Relaxed structures: R-3c Al2O3(01-12) on R-3m CdCN2(01-12)

3 cells of Al2O3(01-12) on 4 of CdCN2(01-12), with [01-1-1] along [01-1-1]; the film is strained by +3.1% and −0.8% in the plane and −0.6% along its normal. The learned potential PET-MAD placed the film on the substrate, for up to three pairs of terminations. DFT then relaxed up to 6 Å on each side of the interface, with the rest of the substrate held and the rest of the film rigid, and the same atoms of each slab alone.

The strained slab of R-3c Al2O3(01-12) alone (60 Al and 90 O atoms), relaxed in r2SCAN+rVV10:
150
Lattice="0 5.2726 0 -14.1315 0 0 0 0 30.24" pbc="T T F"
O -13.251 0.932 7.199
O -8.541 0.932 7.199
O -3.831 0.932 7.199
O -12.44 3.568 7.198
O -7.73 3.568 7.199
O -3.019 3.568 7.198
Al -11.803 1.875 7.602
Al -7.093 1.874 7.602
Al -2.382 1.874 7.602
Al -13.888 4.511 7.602
Al -9.178 4.511 7.602
Al -4.467 4.511 7.602
O -10.744 0.325 8.108
O -6.033 0.325 8.107
O -1.323 0.325 8.108
O -10.237 2.962 8.108
O -5.527 2.962 8.108
O -0.816 2.961 8.108
Al -14.047 1.48 8.866
Al -9.337 1.48 8.866
Al -4.627 1.479 8.866
Al -11.644 4.116 8.866
Al -6.934 4.116 8.866
Al -2.223 4.115 8.866
O -12.406 2.236 9.322
O -7.695 2.236 9.321
O -2.985 2.236 9.322
O -13.286 4.873 9.321
O -8.575 4.873 9.321
O -3.865 4.872 9.322
O -10.047 1.385 10.584
O -5.336 1.385 10.585
O -0.625 1.385 10.584
O -10.934 4.021 10.585
O -6.224 4.022 10.584
O -1.513 4.021 10.585
Al -11.673 2.178 10.982
Al -6.963 2.178 10.981
Al -2.252 2.177 10.982
Al -14.018 4.814 10.981
Al -9.308 4.814 10.982
Al -4.597 4.814 10.982
O -12.577 0.688 11.681
O -7.866 0.688 11.681
O -3.156 0.688 11.681
O -13.114 3.324 11.681
O -8.404 3.324 11.681
O -3.693 3.324 11.681
Al -14.021 1.833 12.36
Al -9.31 1.833 12.36
Al -4.6 1.833 12.36
Al -11.67 4.469 12.359
Al -6.96 4.469 12.359
Al -2.249 4.469 12.359
O -10.942 2.628 12.719
O -6.231 2.628 12.719
O -1.521 2.628 12.719
O -10.039 5.266 12.719
O -5.328 5.266 12.719
O -0.618 5.266 12.719
O -13.297 1.747 14.059
O -8.587 1.747 14.059
O -3.876 1.747 14.059
O -12.393 4.384 14.058
O -7.683 4.384 14.058
O -2.973 4.384 14.058
Al -11.664 2.542 14.418
Al -6.954 2.542 14.418
Al -2.243 2.542 14.418
Al -14.026 5.179 14.418
Al -9.316 5.179 14.418
Al -4.606 5.179 14.418
O -10.763 1.051 15.115
O -6.052 1.051 15.115
O -1.342 1.051 15.115
O -10.218 3.687 15.113
O -5.507 3.687 15.113
O -0.797 3.687 15.113
Al -14.026 2.196 15.81
Al -9.315 2.196 15.81
Al -4.605 2.196 15.81
Al -11.665 4.832 15.812
Al -6.955 4.832 15.812
Al -2.244 4.832 15.812
O -13.297 0.355 16.171
O -8.587 0.355 16.171
O -3.876 0.355 16.171
O -12.394 2.993 16.171
O -7.684 2.993 16.171
O -2.973 2.993 16.171
O -10.038 2.111 17.509
O -5.328 2.111 17.509
O -0.617 2.111 17.509
O -10.942 4.746 17.51
O -6.232 4.746 17.51
O -1.521 4.746 17.51
Al -14.02 0.269 17.869
Al -9.309 0.269 17.869
Al -4.599 0.269 17.869
Al -11.671 2.906 17.87
Al -6.961 2.906 17.87
Al -2.25 2.906 17.87
O -12.573 1.414 18.564
O -7.863 1.414 18.564
O -3.152 1.414 18.564
O -13.118 4.051 18.566
O -8.408 4.051 18.566
O -3.697 4.051 18.566
Al -14.018 2.558 19.259
Al -9.308 2.558 19.259
Al -4.597 2.558 19.259
Al -11.672 5.195 19.258
Al -6.962 5.195 19.258
Al -2.251 5.195 19.258
O -10.046 0.718 19.648
O -5.336 0.718 19.648
O -0.625 0.718 19.648
O -10.932 3.355 19.648
O -6.222 3.355 19.648
O -1.511 3.355 19.648
O -13.285 2.496 20.918
O -8.574 2.496 20.918
O -3.864 2.496 20.918
O -12.408 5.132 20.915
O -7.697 5.132 20.915
O -2.987 5.132 20.915
Al -14.049 0.619 21.371
Al -9.338 0.619 21.371
Al -4.628 0.619 21.371
Al -11.643 3.255 21.37
Al -6.932 3.255 21.37
Al -2.221 3.255 21.37
O -10.744 1.778 22.137
O -6.034 1.778 22.137
O -1.323 1.778 22.137
O -10.238 4.414 22.137
O -5.527 4.414 22.137
O -0.817 4.414 22.137
Al -11.805 0.227 22.635
Al -7.094 0.227 22.635
Al -2.384 0.227 22.635
Al -13.888 2.863 22.636
Al -9.178 2.863 22.636
Al -4.467 2.863 22.636
O -13.252 1.171 23.043
O -8.541 1.171 23.043
O -3.831 1.171 23.043
O -12.441 3.808 23.041
O -7.73 3.808 23.041
O -3.02 3.808 23.041
